Relaxed crystal structures

TiTaNb (I4mm), relaxed in r2SCAN:
{"group": "I4mm", "cell": {"a": 3.313, "c": 9.676}, "sites": [["Ta", "2a", 0, 0, 0], ["Nb", "2a", 0, 0, 0.3424], ["Ti", "2a", 0, 0, 0.6743]]}

TiTaH (P2), relaxed in r2SCAN:
{"group": "P2", "cell": {"a": 2.896, "b": 4.713, "c": 2.894, "beta": 107.01}, "sites": [["H", "1a", 0, 0, 0], ["Ta", "1c", 0.5, 0.2705, 0], ["Ti", "1b", 0, 0.7379, 0.5]]}

TiTaH (P4/nmm), relaxed in r2SCAN:
{"group": "P4/nmm", "origin": 2, "cell": {"a": 3.305, "c": 6.811}, "sites": [["H", "2a", 0.75, 0.25, 0], ["Ti", "2c", 0.25, 0.25, 0.1445], ["Ta", "2c", 0.25, 0.25, 0.6102]]}

TiTaAl (P63/mmc), relaxed in r2SCAN:
{"group": "P6_3/mmc", "cell": {"a": 4.585, "c": 5.455}, "sites": [["Ta", "2a", 0, 0, 0], ["Al", "2c", "1/3", "2/3", 0.25], ["Ti", "2d", "1/3", "2/3", 0.75]]}

TaCuAl (Cmcm), relaxed in r2SCAN:
{"group": "Cmcm", "cell": {"a": 4.933, "b": 8.616, "c": 8.085}, "sites": [["Ta", "8f", 0, 0.3306, 0.0664], ["Al", "4a", 0, 0, 0], ["Al", "4c", 0, 0.8143, 0.25], ["Cu", "8g", 0.2544, 0.0769, 0.25]]}

TiTaZn (P4/nmm), relaxed in r2SCAN:
{"group": "P4/nmm", "origin": 2, "cell": {"a": 3.266, "c": 9.252}, "sites": [["Zn", "2c", 0.25, 0.25, 0.0753], ["Ti", "2c", 0.25, 0.25, 0.7567], ["Ta", "2c", 0.25, 0.25, 0.4112]]}

TaNbN (P31m), relaxed in r2SCAN:
{"group": "P31m", "cell": {"a": 5.299, "c": 4.951}, "sites": [["Ta", "3c", 0.3334, 0, 0.25], ["Nb", "3c", 0.6666, 0, 0.7553], ["N", "1a", 0, 0, 0.0037], ["N", "2b", "1/3", "2/3", 0.499]]}

MgTaNb (P4/nmm), relaxed in r2SCAN:
{"group": "P4/nmm", "origin": 2, "cell": {"a": 3.32, "c": 10.592}, "sites": [["Mg", "2c", 0.25, 0.25, 0.0924], ["Nb", "2c", 0.25, 0.25, 0.7248], ["Ta", "2c", 0.25, 0.25, 0.4238]]}

MgTaNb (Cmme), relaxed in r2SCAN:
{"group": "Cmme", "cell": {"a": 3.374, "b": 4.682, "c": 14.389}, "sites": [["Mg", "4g", 0, 0.25, 0.0902], ["Nb", "4g", 0, 0.25, 0.7368], ["Ta", "4g", 0, 0.25, 0.4202]]}

LiTaNb (Cmme), relaxed in r2SCAN:
{"group": "Cmme", "cell": {"a": 3.303, "b": 4.613, "c": 29.156}, "sites": [["Li", "4g", 0, 0.25, 0.0437], ["Li", "4g", 0, 0.25, 0.8681], ["Nb", "4g", 0, 0.25, 0.2194], ["Nb", "4g", 0, 0.25, 0.7015], ["Ta", "4g", 0, 0.25, 0.3789], ["Ta", "4g", 0, 0.25, 0.5403]]}

LiTaNb (Cmme), relaxed in r2SCAN:
{"group": "Cmme", "cell": {"a": 3.303, "b": 4.644, "c": 43.5}, "sites": [["Li", "4g", 0, 0.25, 0.029], ["Li", "4g", 0, 0.25, 0.9127], ["Li", "4g", 0, 0.25, 0.1463], ["Nb", "4g", 0, 0.25, 0.7952], ["Nb", "4g", 0, 0.25, 0.2574], ["Nb", "4g", 0, 0.25, 0.6886], ["Ta", "4g", 0, 0.25, 0.3653], ["Ta", "4g", 0, 0.25, 0.5809], ["Ta", "4g", 0, 0.25, 0.4731]]}
